Relaxed crystal structures

Al4GeC2 (Fd-3m), relaxed in r2SCAN:
{"group": "Fd-3m", "origin": 2, "cell": {"a": 9.214}, "sites": [["Al", "32e", 0.2721, 0.2721, 0.2721], ["Ge", "8a", 0.125, 0.125, 0.125], ["C", "16d", 0.5, 0.5, 0.5]]}

Al4GeC2 (R-3m), relaxed in r2SCAN:
{"group": "R-3m", "cell": {"a": 3.605, "c": 26.639}, "sites": [["Ge", "3a", 0, 0, 0], ["Al", "6c", 0, 0, 0.2838], ["Al", "6c", 0, 0, 0.1332], ["C", "6c", 0, 0, 0.2114]]}

Al4GeC2 (Pnma), relaxed in r2SCAN:
{"group": "Pbnm", "cell": {"a": 5.319, "b": 12.093, "c": 6.5}, "sites": [["C", "4a", 0, 0, 0], ["Ge", "4c", 0.9947, 0.2738, 0.25], ["C", "4c", 0.4645, 0.0677, 0.25], ["Al", "4c", 0.8164, 0.0736, 0.25], ["Al", "4c", 0.2675, 0.4425, 0.25], ["Al", "8d", 0.2693, 0.1269, 0.027]]}

Al4GeC2 (P-3m1), relaxed in r2SCAN:
{"group": "P-3m1", "cell": {"a": 6.221, "c": 6.36}, "sites": [["C", "1a", 0, 0, 0], ["C", "3e", 0.5, 0, 0], ["Al", "6i", 0.1719, 0.8281, 0.1645], ["Al", "2d", "1/3", "2/3", 0.8434], ["Ge", "2d", "1/3", "2/3", 0.4615]]}

Al4GeC2 (P21), relaxed in r2SCAN:
{"group": "P2_1", "cell": {"a": 8.341, "b": 9.608, "c": 5.751, "beta": 94.13}, "sites": [["Ge", "2a", 0.4942, 0.0069, 0.2564], ["Ge", "2a", 0.0176, 1, 0.2281], ["C", "2a", 0.2111, 0.8303, 0.7235], ["C", "2a", 0.7936, 0.832, 0.7326], ["C", "2a", 0.7355, 0.6702, 0.2335], ["C", "2a", 0.6847, 0.1672, 0.7834], ["Al", "2a", 0.2499, 0.1544, 0.4258], ["Al", "2a", 0.728, 0.3286, 0.5938], ["Al", "2a", 0.3316, 0.4909, 0.371], ["Al", "2a", 0.2562, 0.9914, 0.9247], ["Al", "2a", 0.1562, 0.3097, 0.9361], ["Al", "2a", 0.236, 0.6542, 0.8887], ["Al", "2a", 0.4761, 0.2447, 0.8204], ["Al", "2a", 0.9953, 0.8794, 0.6121]]}

Al4GeC2 (P3), relaxed in r2SCAN:
{"group": "P3", "cell": {"a": 5.76, "c": 30.914}, "sites": [["Al", "3d", 0.3375, 0.0016, 0], ["C", "1a", 0, 0, 0.0306], ["C", "1b", "1/3", "2/3", 0.0319], ["C", "1c", "2/3", "1/3", 0.0333], ["Al", "3d", 0.6665, 0.0006, 0.0645], ["C", "3d", 0.667, -0.0003, 0.1263], ["Al", "1a", 0, 0, 0.1376], ["Al", "1b", "1/3", "2/3", 0.1374], ["Al", "1c", "2/3", "1/3", 0.1373], ["Al", "3d", 0.6666, -0.0001, 0.1965], ["C", "1a", 0, 0, 0.2074], ["C", "1b", "1/3", "2/3", 0.2073], ["C", "1c", "2/3", "1/3", 0.2073], ["Al", "1a", 0, 0, 0.2694], ["Al", "1b", "1/3", "2/3", 0.2694], ["Al", "1c", "2/3", "1/3", 0.2693], ["C", "3d", 0.6665, -0.0001, 0.3013], ["Al", "3d", 0.3337, 0.0009, 0.3337], ["C", "3d", 0.3339, 0.0016, 0.3956], ["Al", "3d", 0.6653, -0.0021, 0.4067], ["Al", "3d", 0.3346, 0.0038, 0.4661], ["C", "3d", 0.6654, -0.0025, 0.4767], ["Al", "3d", 0.6172, -0.0611, 0.5388], ["Ge", "3d", 0.3525, 0.0768, 0.5939], ["Al", "1a", 0, 0, 0.6666], ["Al", "3d", 0.4842, -0.0015, 0.6741], ["Al", "1b", "1/3", "2/3", 0.7985], ["Ge", "3d", 0.7401, 0.7328, 0.7498], ["Al", "1c", "2/3", "1/3", 0.8049], ["Al", "3d", 0.2474, 0.3046, 0.8619], ["Ge", "3d", 0.4186, 0.0556, 0.9208]]}

Al4GeC2 (P63/mmc), relaxed in r2SCAN:
{"group": "P6_3/mmc", "cell": {"a": 3.597, "c": 17.872}, "sites": [["Al", "4f", "1/3", "2/3", 0.0499], ["Al", "4f", "1/3", "2/3", 0.6746], ["Ge", "2c", "1/3", "2/3", 0.25], ["C", "4f", "1/3", "2/3", 0.5667]]}

Al4GeC2 (C2/m), relaxed in r2SCAN:
{"group": "C2/m", "cell": {"a": 10.948, "b": 3.734, "c": 5.811, "beta": 104.72}, "sites": [["Ge", "2a", 0, 0, 0], ["Al", "4i", 0.1712, 0, 0.398], ["Al", "4i", 0.4709, 0, 0.2625], ["C", "4i", 0.6403, 0, 0.5208]]}

Al4GeC2 (R-3m), relaxed in r2SCAN:
{"group": "R-3m", "cell": {"a": 6.208, "c": 19.317}, "sites": [["C", "3a", 0, 0, 0], ["C", "9e", 0.5, 0, 0], ["Al", "18h", 0.1599, 0.8401, 0.0548], ["Al", "6c", 0, 0, 0.2831], ["Ge", "6c", 0, 0, 0.153]]}

Al4GeC2 (C2/m), relaxed in r2SCAN:
{"group": "C2/m", "cell": {"a": 10.776, "b": 6.262, "c": 6.713, "beta": 107.6}, "sites": [["C", "4i", 0.2388, 0, 0.9467], ["C", "4g", 0, 0.2512, 0], ["Al", "4i", 0.121, 0, 0.1397], ["Al", "8j", 0.36, 0.2305, 0.163], ["Al", "4i", 0.6124, 0, 0.1737], ["Ge", "4i", 0.3277, 0, 0.4418]]}

Al4GeC2 (P-3m1), relaxed in r2SCAN:
{"group": "P-3m1", "cell": {"a": 3.374, "c": 97.179}, "sites": [["Al", "2d", "2/3", "1/3", 0.0093], ["C", "2d", "1/3", "2/3", 0.0128], ["Al", "2d", "1/3", "2/3", 0.0325], ["C", "2d", "2/3", "1/3", 0.0427], ["Al", "2c", 0, 0, 0.0529], ["C", "2c", 0, 0, 0.0725], ["Al", "2d", "2/3", "1/3", 0.076], ["Al", "2c", 0, 0, 0.0947], ["C", "2d", "2/3", "1/3", 0.0981], ["Al", "2d", "2/3", "1/3", 0.1178], ["C", "2c", 0, 0, 0.128], ["Al", "2d", "1/3", "2/3", 0.1382], ["C", "2d", "1/3", "2/3", 0.1579], ["Al", "2c", 0, 0, 0.1613], ["Al", "2d", "1/3", "2/3", 0.18], ["C", "2c", 0, 0, 0.1834], ["Al", "2c", 0, 0, 0.2031], ["C", "2d", "1/3", "2/3", 0.2133], ["Al", "2d", "2/3", "1/3", 0.2235], ["C", "2d", "2/3", "1/3", 0.2432], ["Al", "2d", "1/3", "2/3", 0.2465], ["Al", "2d", "2/3", "1/3", 0.2654], ["C", "2d", "1/3", "2/3", 0.2687], ["Al", "2d", "1/3", "2/3", 0.2885], ["Ge", "2c", 0, 0, 0.3052], ["Al", "2d", "2/3", "1/3", 0.3233], ["Ge", "2d", "1/3", "2/3", 0.3413], ["Al", "2c", 0, 0, 0.3596], ["Ge", "2d", "2/3", "1/3", 0.3778], ["Al", "2d", "1/3", "2/3", 0.3961], ["Ge", "2c", 0, 0, 0.4144], ["Al", "2d", "2/3", "1/3", 0.4325], ["Ge", "2d", "1/3", "2/3", 0.4509], ["Al", "2c", 0, 0, 0.4695], ["Al", "2d", "2/3", "1/3", 0.4898]]}

Al4GeC2 (Cmcm), relaxed in r2SCAN:
{"group": "Cmcm", "cell": {"a": 3.749, "b": 10.955, "c": 11.179}, "sites": [["Ge", "4c", 0, 0.0712, 0.25], ["Al", "8f", 0, 0.1851, 0.0511], ["Al", "8f", 0, 0.5025, 0.1192], ["C", "8f", 0, 0.6376, 0.9901]]}

Al4GeC2 (Pnma), relaxed in r2SCAN:
{"group": "Pnma", "cell": {"a": 11.712, "b": 3.803, "c": 9.509}, "sites": [["Al", "4c", 0.0576, 0.25, 0.1301], ["Al", "4c", 0.0721, 0.25, 0.4623], ["Al", "4c", 0.2984, 0.25, 0.8584], ["Al", "4c", 0.3353, 0.25, 0.2213], ["Ge", "4c", 0.0833, 0.25, 0.8695], ["C", "4c", 0.1706, 0.25, 0.2824], ["C", "4c", 0.3975, 0.25, 0.0308]]}
